Relaxed structures: Zn0.9375Cd0.0625S/Zn0.875Mg0.125S on Zn0.375Mg0.625S(110)

Each layer is strained to the substrate's lattice, and an alloy is one quasirandom cell.

Bulk Zn0.9375Cd0.0625S, strained in its (110) plane (Zn0.9375Cd0.0625S), relaxed in r2SCAN+rVV10:
{"group": "Pmm2", "cell": {"a": 7.494, "b": 7.84, "c": 11.088}, "sites": [["Cd", "1d", 0.5, 0.5, 0.7452], ["S", "2e", 0.248, 0, 0.3742], ["S", "2e", 0.2503, 0, 0.8772], ["S", "2f", 0.2377, 0.5, 0.8862], ["S", "2f", 0.2496, 0.5, 0.3764], ["S", "2g", 0, 0.2486, 0.1292], ["S", "2g", 0, 0.2506, 0.627], ["S", "2h", 0.5, 0.2352, 0.617], ["S", "2h", 0.5, 0.2495, 0.1277], ["Zn", "1a", 0, 0, 0.2475], ["Zn", "1a", 0, 0, 0.7484], ["Zn", "1b", 0, 0.5, 0.248], ["Zn", "1b", 0, 0.5, 0.7493], ["Zn", "1c", 0.5, 0, 0.2485], ["Zn", "1c", 0.5, 0, 0.7483], ["Zn", "1d", 0.5, 0.5, 0.2483], ["Zn", "4i", 0.2464, 0.2482, 0.4953], ["Zn", "4i", 0.2487, 0.2477, 0.0013]]}

Bulk Zn0.875Mg0.125S, strained in its (110) plane (2 Mg, 16 S and 14 Zn atoms), relaxed in r2SCAN+rVV10:
32
Lattice="7.8404 0 0 0 11.088 0 0 0 7.5055" pbc="T T T"
Zn 0.007 0.003 0.947
Zn 3.914 0.019 0.944
S 1.953 4.172 0.946
S 5.887 4.192 0.938
Zn 0.013 5.502 0.949
Zn 3.907 5.507 0.947
S 1.964 9.727 0.938
S 5.877 9.778 0.987
S 0.005 1.421 2.818
S 3.919 1.479 2.767
Zn 1.951 2.761 2.807
Zn 5.892 2.778 2.806
S 3.92 6.946 2.812
S 7.837 6.932 2.805
Zn 1.948 8.28 2.802
Zn 5.889 8.289 2.807
S 1.959 4.162 4.682
S 5.883 4.183 4.69
Zn 0.014 5.507 4.678
Zn 3.908 5.509 4.681
S 1.896 9.666 4.692
S 5.93 9.717 4.653
Zn 0.001 11.075 4.683
Mg 3.9 11.078 4.675
S 0 1.409 6.564
S 3.919 1.464 6.607
Zn 1.95 2.769 6.575
Zn 5.889 2.773 6.574
S 0.069 6.876 6.574
S 3.866 6.895 6.569
Zn 1.955 8.278 6.58
Mg 5.905 8.262 6.59

A superlattice of the two layers (2 Cd, 4 Mg, 64 S and 58 Zn atoms), relaxed in r2SCAN:
128
Lattice="7.8404 0 0 0 11.088 0 0 0 29.9997" pbc="T T T"
Zn 0.005 0.003 0.93
S 1.956 4.176 0.947
S 5.883 4.188 0.947
Zn 3.908 5.51 0.948
S 1.961 9.727 0.932
S 5.878 9.776 0.948
Zn 3.913 0.007 0.952
Zn 0.01 5.509 0.963
S 0.008 1.427 2.793
S 3.911 1.429 2.811
Zn 1.96 2.745 2.797
Zn 5.88 2.751 2.809
S 3.923 6.953 2.809
S 7.836 6.957 2.815
Zn 1.96 8.301 2.811
Zn 5.879 8.312 2.783
S 5.88 9.824 4.568
Zn 0.017 0.016 4.662
Zn 3.903 0.014 4.67
S 1.959 4.143 4.663
S 5.88 4.172 4.68
Zn 0.016 5.49 4.659
Zn 3.903 5.489 4.657
S 1.96 9.727 4.685
Cd 5.88 8.266 6.545
S 0.002 1.41 6.554
S 3.918 1.41 6.557
Zn 1.96 2.749 6.554
Zn 5.88 2.75 6.556
S 0.116 6.841 6.556
S 3.804 6.841 6.555
Zn 1.96 8.297 6.557
Zn 0.017 0.013 8.444
Zn 3.903 0.012 8.444
S 1.96 4.145 8.442
S 5.88 4.172 8.433
S 1.96 9.723 8.43
Zn 0.015 5.489 8.454
Zn 3.904 5.489 8.454
S 5.88 9.821 8.521
S 0.01 1.431 10.306
S 3.91 1.432 10.303
Zn 1.96 2.745 10.305
Zn 5.88 2.751 10.305
S 3.924 6.946 10.306
S 7.836 6.947 10.304
Zn 1.96 8.294 10.305
Zn 5.88 8.304 10.305
S 5.88 9.821 12.089
Zn 0.017 0.014 12.169
Zn 3.903 0.011 12.162
S 1.959 4.145 12.168
S 5.881 4.172 12.177
Zn 0.015 5.49 12.155
Zn 3.904 5.488 12.157
S 1.96 9.725 12.179
S 3.918 1.41 14.044
S 0.115 6.848 14.049
S 0.002 1.408 14.06
Zn 1.96 2.747 14.055
Zn 5.88 2.749 14.052
S 3.805 6.844 14.055
Zn 1.96 8.3 14.053
Cd 5.88 8.273 14.069
Zn 3.904 0.024 15.936
S 1.956 4.147 15.939
S 5.883 4.182 15.918
Zn 0.017 5.489 15.939
S 1.961 9.729 15.928
Zn 0.017 0.018 15.955
Zn 3.901 5.494 15.95
S 5.879 9.823 16.054
S 0.007 1.43 17.825
S 3.918 1.478 17.762
Zn 1.953 2.761 17.808
Zn 5.891 2.782 17.795
S 3.921 6.947 17.802
S 7.837 6.929 17.791
Zn 1.947 8.281 17.786
Zn 5.89 8.288 17.822
S 1.96 4.167 19.678
S 5.883 4.186 19.679
Zn 0.014 5.51 19.668
Zn 3.908 5.512 19.67
S 1.902 9.668 19.678
S 5.933 9.717 19.666
Zn 0.005 11.075 19.679
Mg 3.909 11.073 19.67
S 0.002 1.413 21.557
S 3.92 1.463 21.597
Zn 1.953 2.77 21.566
Zn 5.889 2.775 21.563
S 0.063 6.88 21.564
S 3.863 6.897 21.56
Zn 1.952 8.28 21.567
Mg 5.896 8.26 21.588
Zn 0.007 0.006 23.443
Zn 3.914 0.022 23.444
S 1.954 4.173 23.443
S 5.886 4.194 23.433
Zn 0.014 5.505 23.445
Zn 3.906 5.509 23.444
S 1.964 9.731 23.429
S 5.877 9.779 23.481
S 0.005 1.424 25.311
S 3.92 1.473 25.274
Zn 1.954 2.76 25.3
Zn 5.89 2.779 25.299
S 3.92 6.95 25.304
S 7.838 6.937 25.299
Zn 1.95 8.286 25.29
Zn 5.889 8.292 25.296
S 5.933 9.718 27.142
S 1.96 4.165 27.173
S 5.882 4.185 27.182
Zn 0.014 5.509 27.17
Zn 3.907 5.511 27.169
S 1.902 9.669 27.183
Zn 0.005 11.076 27.172
Mg 3.908 11.075 27.185
S 0.002 1.416 29.049
S 3.918 1.466 29.115
Zn 1.952 2.776 29.068
Zn 5.889 2.778 29.07
S 0.063 6.874 29.07
S 3.863 6.895 29.057
Zn 1.951 8.277 29.071
Mg 5.897 8.252 29.062
